Relaxed structures from a DFT study of Th at the Σ9 (221)[1-10] symmetric tilt grain boundary in fcc Ir

They can include metastable forms and reference structures, such as a clean host or a free molecule. Learned potentials proposed many of the starting structures, and made any amorphous part.

A periodic cell (Ir151Th), relaxed in r2SCAN with the first 24 atoms held:
152
Lattice="5.4376 8.1564 0 -5.4376 8.1564 0 0 0 24.9579" pbc="T T T"
Ir -3.399 6.175 0.545
Ir -0.68 6.175 0.545
Ir 2.039 6.175 0.545
Ir -0.68 14.331 0.545
Ir -4.758 8.354 1.165
Ir -2.039 8.355 1.165
Ir 0.68 8.355 1.165
Ir 3.399 8.355 1.165
Ir -0.68 2.534 1.722
Ir -3.399 10.689 1.722
Ir -0.68 10.69 1.722
Ir 2.039 10.69 1.722
Ir -2.039 6.612 23.236
Ir 0.68 6.612 23.236
Ir 3.399 6.612 23.236
Ir 0.68 14.768 23.236
Ir -0.68 4.277 23.792
Ir 2.039 4.277 23.792
Ir -0.68 12.433 23.792
Ir 2.039 12.433 23.792
Ir 0.68 2.096 24.413
Ir -2.039 10.253 24.413
Ir 0.68 10.253 24.413
Ir 3.399 10.253 24.413
Ir -2.039 4.763 2.396
Ir 0.678 4.763 2.396
Ir -2.043 12.922 2.39
Ir 0.682 12.921 2.391
Ir -3.397 7.029 3.045
Ir -0.68 7.03 3.048
Ir 2.039 7.029 3.046
Ir -0.68 15.185 3.051
Ir 0.676 1.153 3.668
Ir -2.042 9.306 3.671
Ir 0.682 9.306 3.67
Ir 3.401 9.309 3.668
Ir -0.681 3.409 4.297
Ir 2.034 3.41 4.295
Ir -0.681 11.55 4.251
Ir 2.042 11.567 4.295
Ir -2.038 5.677 4.965
Ir 0.676 5.679 4.965
Ir 3.395 5.679 4.952
Ir 0.682 13.835 4.953
Ir -3.378 7.981 5.563
Ir -0.679 7.963 5.599
Ir 2.019 7.982 5.562
Ir 4.758 7.97 5.589
Ir 0.677 2.057 6.234
Ir -2.042 10.21 6.214
Ir 0.68 10.209 6.215
Ir 3.399 10.214 6.233
Ir -0.681 12.449 6.805
Ir -0.68 4.306 6.864
Ir 2.046 4.308 6.868
Ir 2.032 12.465 6.869
Ir -2.036 6.591 7.49
Ir 0.677 6.59 7.49
Ir 3.373 6.618 7.454
Ir 0.705 14.774 7.456
Ir -3.42 8.825 8.147
Ir 2.059 8.822 8.146
Ir -0.681 8.856 8.165
Ir 4.757 8.852 8.175
Ir -2.099 11.047 8.743
Ir 0.739 11.049 8.742
Ir 0.675 2.966 8.809
Ir 3.402 11.121 8.808
Ir -0.681 5.238 9.432
Ir -3.319 5.255 9.434
Ir 1.956 5.254 9.437
Th -0.682 13.288 9.521
Ir -2.029 7.548 10.083
Ir 0.668 7.548 10.082
Ir -4.724 7.582 10.112
Ir 3.364 7.582 10.112
Ir -0.68 1.608 10.755
Ir -3.372 9.806 10.765
Ir -0.68 9.82 10.752
Ir 2.01 9.807 10.764
Ir -2.022 3.925 11.363
Ir 0.658 3.926 11.366
Ir -2.132 12.111 11.633
Ir 0.769 12.11 11.631
Ir -0.682 6.126 11.932
Ir -3.382 6.158 11.934
Ir 2.019 6.159 11.933
Ir -0.681 14.338 12.025
Ir 0.677 1.954 13.041
Ir 3.399 10.11 13.042
Ir -2.027 10.044 13.06
Ir 0.667 10.044 13.061
Ir -3.411 7.937 13.708
Ir -0.682 7.907 13.712
Ir 2.047 7.936 13.708
Ir 4.757 7.972 13.743
Ir -2.033 5.576 14.202
Ir 0.667 5.577 14.202
Ir 3.375 5.551 14.197
Ir 0.696 13.706 14.196
Ir -0.682 3.372 14.906
Ir 2.037 3.356 14.91
Ir -0.682 11.51 14.914
Ir 2.037 11.513 14.91
Ir 0.678 1.12 15.579
Ir -2.044 9.254 15.579
Ir 0.68 9.252 15.58
Ir 3.396 9.276 15.579
Ir -3.403 6.975 16.184
Ir -0.681 6.975 16.191
Ir 2.042 6.974 16.184
Ir -0.68 15.129 16.181
Ir -2.044 4.73 16.802
Ir 0.682 4.73 16.803
Ir -2.037 12.885 16.806
Ir 0.675 12.885 16.806
Ir -0.681 2.476 17.482
Ir -3.397 10.627 17.483
Ir -0.68 10.623 17.48
Ir 2.036 10.627 17.483
Ir -4.759 8.338 18.099
Ir -2.039 8.335 18.103
Ir 0.678 8.336 18.103
Ir 3.397 8.338 18.099
Ir -3.4 6.095 18.736
Ir -0.68 6.093 18.738
Ir 2.039 6.095 18.736
Ir -0.68 14.252 18.739
Ir -2.04 3.855 19.372
Ir 0.679 3.855 19.372
Ir -2.039 12.012 19.375
Ir 0.678 12.012 19.375
Ir -0.681 1.57 19.997
Ir -3.4 9.723 19.997
Ir -0.681 9.723 19.997
Ir 2.039 9.723 19.997
Ir -4.759 7.462 20.665
Ir -2.04 7.461 20.668
Ir 0.679 7.461 20.668
Ir 3.398 7.461 20.665
Ir -3.4 5.208 21.291
Ir -0.681 5.209 21.291
Ir 2.038 5.208 21.291
Ir -0.681 13.365 21.292
Ir 0.679 2.935 21.908
Ir -2.038 11.091 21.908
Ir 0.679 11.091 21.907
Ir 3.399 11.092 21.908
Ir -3.398 8.829 22.563
Ir -0.679 8.829 22.566
Ir 2.04 8.829 22.563
Ir 4.758 8.831 22.563

A slab (Ir151Th), relaxed in r2SCAN with the first 24 atoms held:
152
Lattice="5.4376 8.1564 0 -5.4376 8.1564 0 0 0 36.75" pbc="T T F"
Ir -2.041 6.624 16.655
Ir 0.678 6.623 16.655
Ir 3.397 6.624 16.655
Ir 0.678 14.78 16.655
Ir -0.682 4.281 17.218
Ir 2.037 4.28 17.218
Ir -0.681 12.437 17.218
Ir 2.037 12.437 17.218
Ir 0.678 2.099 17.826
Ir -2.041 10.255 17.826
Ir 0.678 10.255 17.826
Ir 3.397 10.255 17.826
Ir -3.401 6.177 18.92
Ir -0.682 6.177 18.92
Ir 2.037 6.177 18.92
Ir -0.681 14.333 18.92
Ir -4.76 8.358 19.527
Ir -2.041 8.359 19.527
Ir 0.678 8.359 19.527
Ir 3.397 8.359 19.527
Ir -0.682 2.546 20.09
Ir -3.401 10.701 20.09
Ir -0.681 10.702 20.09
Ir 2.037 10.702 20.09
Ir 0.679 1.944 6.501
Ir -2.039 10.1 6.502
Ir 0.679 10.1 6.501
Ir 3.398 10.1 6.501
Ir -3.4 7.925 7.084
Ir -0.681 7.925 7.084
Ir 2.038 7.925 7.084
Ir 4.756 7.925 7.084
Ir -2.042 5.708 7.699
Ir 0.677 5.708 7.699
Ir 3.395 5.708 7.699
Ir 0.677 13.865 7.699
Ir -0.681 3.438 8.208
Ir 2.038 3.438 8.208
Ir -0.681 11.595 8.208
Ir 2.038 11.594 8.208
Ir 0.68 1.145 8.962
Ir -2.039 9.301 8.962
Ir 0.68 9.301 8.962
Ir 3.399 9.301 8.962
Ir -3.398 7.007 9.602
Ir -0.68 7.007 9.603
Ir 2.039 7.007 9.602
Ir -0.68 15.164 9.603
Ir -2.038 4.742 10.197
Ir 0.681 4.742 10.197
Ir -2.038 12.899 10.197
Ir 0.681 12.899 10.197
Ir -0.68 2.49 10.86
Ir -3.399 10.647 10.86
Ir -0.68 10.647 10.86
Ir 2.039 10.647 10.86
Ir -4.76 8.377 11.476
Ir -2.042 8.377 11.476
Ir 0.677 8.377 11.476
Ir 3.396 8.377 11.476
Ir -3.4 6.124 12.144
Ir -0.681 6.124 12.144
Ir 2.038 6.124 12.144
Ir -0.681 14.28 12.145
Ir -2.039 3.883 12.763
Ir 0.68 3.883 12.763
Ir -2.039 12.04 12.763
Ir 0.68 12.04 12.763
Ir -0.681 1.597 13.401
Ir -3.4 9.753 13.4
Ir -0.681 9.753 13.401
Ir 2.038 9.753 13.4
Ir -4.76 7.478 14.07
Ir -2.041 7.478 14.07
Ir 0.678 7.478 14.07
Ir 3.397 7.478 14.07
Ir -3.401 5.225 14.695
Ir -0.682 5.225 14.696
Ir 2.037 5.224 14.695
Ir -0.682 13.382 14.696
Ir 0.679 2.956 15.318
Ir -2.04 11.112 15.318
Ir 0.679 11.112 15.318
Ir 3.397 11.112 15.318
Ir -3.401 8.846 15.96
Ir -0.682 8.847 15.961
Ir 2.038 8.846 15.961
Ir 4.756 8.847 15.96
Ir -2.042 4.767 20.782
Ir 0.678 4.767 20.783
Ir -2.042 12.926 20.782
Ir 0.679 12.926 20.783
Ir -3.399 7.033 21.427
Ir -0.681 7.032 21.427
Ir 2.037 7.033 21.427
Ir -0.681 15.19 21.428
Ir 0.676 1.146 22.047
Ir -2.042 9.305 22.05
Ir 3.398 9.302 22.047
Ir 0.678 9.304 22.05
Ir -0.682 3.4 22.674
Ir 2.035 3.401 22.675
Ir -0.681 11.559 22.691
Ir 2.039 11.558 22.675
Ir -2.04 5.673 23.344
Ir 0.678 5.673 23.344
Ir 3.396 5.677 23.344
Ir 0.68 13.832 23.344
Ir -3.399 7.955 23.975
Ir -0.681 7.957 23.976
Ir 2.039 7.954 23.975
Ir 4.758 7.954 23.988
Ir 0.676 2.043 24.597
Ir -2.045 10.199 24.603
Ir 0.681 10.198 24.602
Ir 3.399 10.201 24.596
Ir -0.682 12.449 25.241
Ir -0.682 4.295 25.27
Ir 2.039 4.3 25.269
Ir 2.034 12.456 25.269
Ir -2.038 6.567 25.89
Ir 0.679 6.567 25.891
Ir 3.403 6.57 25.894
Ir 0.675 14.727 25.895
Ir -3.378 8.839 26.513
Ir -0.678 8.839 26.546
Ir 2.021 8.839 26.512
Ir 4.758 8.81 26.546
Ir 0.681 2.918 27.145
Ir 3.396 11.074 27.144
Ir -2.031 11.1 27.151
Ir 0.671 11.099 27.151
Ir -3.426 5.219 27.79
Ir -0.68 5.211 27.78
Ir 2.067 5.219 27.791
Ir -0.679 13.4 27.874
Ir -4.736 7.499 28.528
Ir -2.032 7.536 28.511
Ir 0.67 7.537 28.509
Ir 3.374 7.499 28.528
Ir -3.414 9.763 29.048
Ir 2.049 9.761 29.049
Ir -0.683 1.595 29.053
Ir -0.682 9.811 29.052
Ir -2.044 3.808 29.663
Ir 0.682 3.807 29.662
Ir -2.075 12.014 29.672
Ir 0.714 12.011 29.672
Ir -3.291 6.016 30.244
Ir -0.681 6.022 30.244
Ir 1.928 6.016 30.245
Th -0.681 14.448 30.806

A slab (Ir151Th), relaxed in r2SCAN with the first 24 atoms held:
152
Lattice="5.4376 8.1564 0 -5.4376 8.1564 0 0 0 36.75" pbc="T T F"
Ir -2.041 6.624 16.655
Ir 0.678 6.623 16.655
Ir 3.397 6.624 16.655
Ir 0.678 14.78 16.655
Ir -0.682 4.281 17.218
Ir 2.037 4.28 17.218
Ir -0.681 12.437 17.218
Ir 2.037 12.437 17.218
Ir 0.678 2.099 17.826
Ir -2.041 10.255 17.826
Ir 0.678 10.255 17.826
Ir 3.397 10.255 17.826
Ir -3.401 6.177 18.92
Ir -0.682 6.177 18.92
Ir 2.037 6.177 18.92
Ir -0.681 14.333 18.92
Ir -4.76 8.358 19.527
Ir -2.041 8.359 19.527
Ir 0.678 8.359 19.527
Ir 3.397 8.359 19.527
Ir -0.682 2.546 20.09
Ir -3.401 10.701 20.09
Ir -0.681 10.702 20.09
Ir 2.037 10.702 20.09
Ir 0.679 1.943 6.502
Ir -2.04 10.1 6.502
Ir 0.679 10.1 6.502
Ir 3.398 10.1 6.502
Ir -3.401 7.924 7.084
Ir -0.682 7.924 7.084
Ir 2.037 7.924 7.084
Ir 4.756 7.924 7.084
Ir -2.042 5.707 7.699
Ir 0.676 5.707 7.699
Ir 3.395 5.707 7.699
Ir 0.676 13.864 7.699
Ir -0.681 3.437 8.209
Ir 2.037 3.437 8.209
Ir -0.681 11.594 8.209
Ir 2.037 11.594 8.209
Ir 0.68 1.144 8.963
Ir -2.039 9.301 8.963
Ir 0.68 9.301 8.963
Ir 3.399 9.301 8.963
Ir -3.399 7.006 9.603
Ir -0.68 7.006 9.603
Ir 2.039 7.006 9.603
Ir -0.68 15.163 9.603
Ir -2.038 4.742 10.198
Ir 0.681 4.742 10.198
Ir -2.038 12.898 10.198
Ir 0.681 12.898 10.198
Ir -0.681 2.49 10.861
Ir -3.399 10.646 10.861
Ir -0.68 10.646 10.861
Ir 2.038 10.646 10.861
Ir -4.761 8.376 11.476
Ir -2.042 8.376 11.476
Ir 0.677 8.376 11.476
Ir 3.396 8.376 11.476
Ir -3.4 6.124 12.145
Ir -0.681 6.123 12.145
Ir 2.038 6.123 12.145
Ir -0.681 14.28 12.145
Ir -2.039 3.883 12.763
Ir 0.68 3.883 12.763
Ir -2.039 12.039 12.763
Ir 0.679 12.039 12.763
Ir -0.681 1.596 13.401
Ir -3.4 9.753 13.401
Ir -0.681 9.753 13.401
Ir 2.038 9.753 13.401
Ir -4.76 7.478 14.07
Ir -2.041 7.477 14.07
Ir 0.678 7.478 14.07
Ir 3.396 7.478 14.07
Ir -3.401 5.224 14.696
Ir -0.682 5.224 14.696
Ir 2.037 5.224 14.696
Ir -0.682 13.381 14.695
Ir 0.678 2.955 15.318
Ir -2.041 11.112 15.318
Ir 0.679 11.112 15.318
Ir 3.397 11.112 15.318
Ir -3.401 8.846 15.96
Ir -0.682 8.847 15.96
Ir 2.037 8.847 15.96
Ir 4.756 8.846 15.961
Ir -2.042 4.769 20.783
Ir 0.679 4.769 20.783
Ir -2.04 12.924 20.782
Ir 0.677 12.924 20.783
Ir -3.401 7.033 21.428
Ir -0.681 7.032 21.447
Ir 2.039 7.033 21.428
Ir -0.681 15.193 21.426
Ir 0.678 1.147 22.047
Ir -2.041 9.303 22.05
Ir 3.395 9.304 22.047
Ir 0.677 9.303 22.05
Ir -0.682 3.401 22.669
Ir 2.04 3.399 22.671
Ir -0.682 11.553 22.68
Ir 2.034 11.555 22.671
Ir -2.048 5.664 23.35
Ir 0.685 5.664 23.349
Ir 3.402 5.673 23.341
Ir 0.675 13.83 23.341
Ir -3.399 7.962 23.981
Ir -0.681 7.956 23.987
Ir 2.039 7.963 23.982
Ir 4.756 7.962 23.979
Ir 0.677 2.049 24.594
Ir -2.038 10.202 24.61
Ir 0.678 10.201 24.61
Ir 3.398 10.207 24.595
Ir -0.681 4.306 25.258
Ir 2.036 4.301 25.254
Ir -0.682 12.447 25.276
Ir 2.038 12.457 25.255
Ir -2.037 6.573 25.882
Ir 0.675 6.572 25.881
Ir 3.399 6.566 25.886
Ir 0.677 14.723 25.886
Ir -3.384 8.84 26.548
Ir 2.024 8.84 26.547
Ir 4.758 8.827 26.541
Ir -0.681 8.848 26.561
Ir 0.681 2.948 27.128
Ir 3.398 11.107 27.129
Ir -2.025 11.064 27.188
Ir 0.663 11.065 27.19
Ir -3.4 5.199 27.758
Ir -0.68 5.222 27.784
Ir 2.039 5.198 27.758
Ir -0.68 13.341 27.781
Ir -4.758 7.51 28.524
Ir -2.066 7.545 28.497
Ir 0.704 7.545 28.496
Ir 3.396 7.511 28.523
Ir -3.462 9.759 29.04
Ir 2.099 9.76 29.039
Ir -0.681 1.64 29.061
Ir -2.057 3.864 29.649
Ir 0.696 3.863 29.649
Ir -2.03 12.045 29.688
Ir 0.668 12.042 29.686
Ir -3.373 6.035 30.241
Ir 2.013 6.036 30.239
Ir -0.681 6.076 30.237
Th -0.68 9.414 30.183
Ir -0.681 14.207 30.24

A slab (Ir151Th), relaxed in r2SCAN with the first 24 atoms held:
152
Lattice="5.4376 8.1564 0 -5.4376 8.1564 0 0 0 36.75" pbc="T T F"
Ir -2.041 6.624 16.655
Ir 0.678 6.623 16.655
Ir 3.397 6.624 16.655
Ir 0.678 14.78 16.655
Ir -0.682 4.281 17.218
Ir 2.037 4.28 17.218
Ir -0.681 12.437 17.218
Ir 2.037 12.437 17.218
Ir 0.678 2.099 17.826
Ir -2.041 10.255 17.826
Ir 0.678 10.255 17.826
Ir 3.397 10.255 17.826
Ir -3.401 6.177 18.92
Ir -0.682 6.177 18.92
Ir 2.037 6.177 18.92
Ir -0.681 14.333 18.92
Ir -4.76 8.358 19.527
Ir -2.041 8.359 19.527
Ir 0.678 8.359 19.527
Ir 3.397 8.359 19.527
Ir -0.682 2.546 20.09
Ir -3.401 10.701 20.09
Ir -0.681 10.702 20.09
Ir 2.037 10.702 20.09
Ir 0.676 1.946 6.5
Ir -2.043 10.102 6.5
Ir 0.676 10.102 6.5
Ir 3.395 10.102 6.5
Ir -3.404 7.927 7.083
Ir -0.685 7.927 7.083
Ir 2.034 7.927 7.082
Ir 4.753 7.927 7.083
Ir -2.045 5.71 7.698
Ir 0.673 5.71 7.697
Ir 3.392 5.71 7.697
Ir 0.673 13.866 7.698
Ir -0.684 3.44 8.207
Ir 2.034 3.44 8.207
Ir -0.684 11.596 8.207
Ir 2.034 11.596 8.207
Ir 0.677 1.147 8.961
Ir -2.042 9.303 8.961
Ir 0.677 9.303 8.961
Ir 3.396 9.303 8.961
Ir -3.401 7.009 9.601
Ir -0.683 7.009 9.601
Ir 2.036 7.009 9.601
Ir -0.683 15.165 9.601
Ir -2.041 4.744 10.196
Ir 0.678 4.744 10.196
Ir -2.04 12.9 10.196
Ir 0.678 12.9 10.196
Ir -0.683 2.492 10.859
Ir -3.402 10.648 10.859
Ir -0.683 10.648 10.859
Ir 2.036 10.648 10.859
Ir -4.763 8.378 11.475
Ir -2.044 8.378 11.475
Ir 0.675 8.378 11.475
Ir 3.393 8.378 11.475
Ir -3.402 6.125 12.144
Ir -0.683 6.125 12.144
Ir 2.036 6.125 12.144
Ir -0.683 14.282 12.144
Ir -2.041 3.884 12.762
Ir 0.678 3.885 12.762
Ir -2.041 12.041 12.762
Ir 0.677 12.041 12.762
Ir -0.683 1.597 13.4
Ir -3.402 9.754 13.4
Ir -0.683 9.754 13.4
Ir 2.036 9.754 13.4
Ir -4.761 7.479 14.069
Ir -2.043 7.479 14.069
Ir 0.676 7.478 14.069
Ir 3.395 7.479 14.069
Ir -3.402 5.226 14.695
Ir -0.683 5.225 14.695
Ir 2.035 5.225 14.695
Ir -0.683 13.382 14.695
Ir 0.677 2.956 15.317
Ir -2.041 11.113 15.318
Ir 0.678 11.113 15.317
Ir 3.396 11.113 15.317
Ir -3.401 8.847 15.959
Ir -0.682 8.847 15.959
Ir 2.036 8.847 15.96
Ir 4.755 8.847 15.96
Ir -2.041 4.768 20.782
Ir 0.679 4.769 20.779
Ir -2.041 12.923 20.785
Ir 0.677 12.925 20.779
Ir -3.401 7.034 21.428
Ir -0.68 7.034 21.429
Ir 2.039 7.034 21.424
Ir -0.682 15.191 21.424
Ir 0.676 1.149 22.045
Ir 0.679 9.306 22.045
Ir 3.396 9.306 22.048
Ir -2.041 9.303 22.064
Ir -0.679 3.402 22.673
Ir 2.034 3.404 22.678
Ir -0.679 11.56 22.679
Ir 2.035 11.559 22.673
Ir -2.04 5.674 23.337
Ir 0.683 5.672 23.338
Ir 3.398 5.671 23.347
Ir 0.674 13.829 23.339
Ir -3.404 7.955 23.982
Ir -0.674 7.955 23.982
Ir 2.042 7.962 23.976
Ir 4.755 7.961 23.976
Ir 0.684 2.051 24.597
Ir -2.04 10.205 24.604
Ir 0.673 10.207 24.598
Ir 3.397 10.208 24.597
Ir -0.677 4.301 25.265
Ir 2.042 4.302 25.283
Ir -0.685 12.459 25.284
Ir 2.033 12.457 25.265
Ir -2.038 6.577 25.875
Ir 0.676 6.576 25.864
Ir 3.398 6.567 25.887
Ir 0.683 14.732 25.863
Ir -3.391 8.832 26.531
Ir -0.684 8.832 26.531
Ir 2.042 8.825 26.532
Ir 4.758 8.825 26.532
Ir 3.398 11.095 27.14
Ir 0.703 2.943 27.157
Ir -2.039 11.109 27.222
Ir 0.657 11.101 27.156
Ir -0.681 5.25 27.758
Ir 2.049 5.218 27.824
Ir -3.395 5.252 27.758
Ir -0.688 13.376 27.826
Ir -4.756 7.501 28.479
Ir -2.04 7.534 28.535
Ir 0.674 7.501 28.479
Ir 3.398 7.476 28.534
Ir -0.686 1.612 29.029
Ir -3.454 9.768 29.048
Ir -0.626 9.765 29.048
Ir 2.042 9.767 29.029
Ir -2.041 3.838 29.682
Ir 0.59 3.836 29.654
Ir 0.766 11.994 29.653
Ir -3.39 6.031 30.232
Ir -0.685 6.032 30.232
Ir 2.023 6.068 30.279
Ir -0.664 14.223 30.282
Th -2.038 11.811 30.576
